Relaxed crystal structures

SrPd6P2 (Pa-3), relaxed in r2SCAN:
{"group": "Pa-3", "cell": {"a": 8.5}, "sites": [["Sr", "4a", 0, 0, 0], ["Pd", "24d", 0.0794, 0.1507, 0.6632], ["P", "8c", 0.308, 0.308, 0.308]]}

SrPt6As2 (Pa-3), relaxed in r2SCAN:
{"group": "Pa-3", "cell": {"a": 8.709}, "sites": [["Sr", "4a", 0, 0, 0], ["Pt", "24d", 0.0787, 0.163, 0.6424], ["As", "8c", 0.304, 0.304, 0.304]]}

SrPt6As2 (Pa-3), relaxed in PBEsol:
{"group": "Pa-3", "cell": {"a": 8.659}, "sites": [["Sr", "4a", 0, 0, 0], ["Pt", "24d", 0.0796, 0.1639, 0.6401], ["As", "8c", 0.3044, 0.3044, 0.3044]]}

CaPt6P2 (Pa-3), relaxed in r2SCAN:
{"group": "Pa-3", "cell": {"a": 8.466}, "sites": [["Ca", "4a", 0, 0, 0], ["Pt", "24d", 0.0765, 0.1581, 0.6574], ["P", "8c", 0.3047, 0.3047, 0.3047]]}

BaPt6P2 (Pa-3), relaxed in r2SCAN:
{"group": "Pa-3", "cell": {"a": 8.585}, "sites": [["Ba", "4a", 0, 0, 0], ["Pt", "24d", 0.078, 0.1579, 0.6549], ["P", "8c", 0.305, 0.305, 0.305]]}
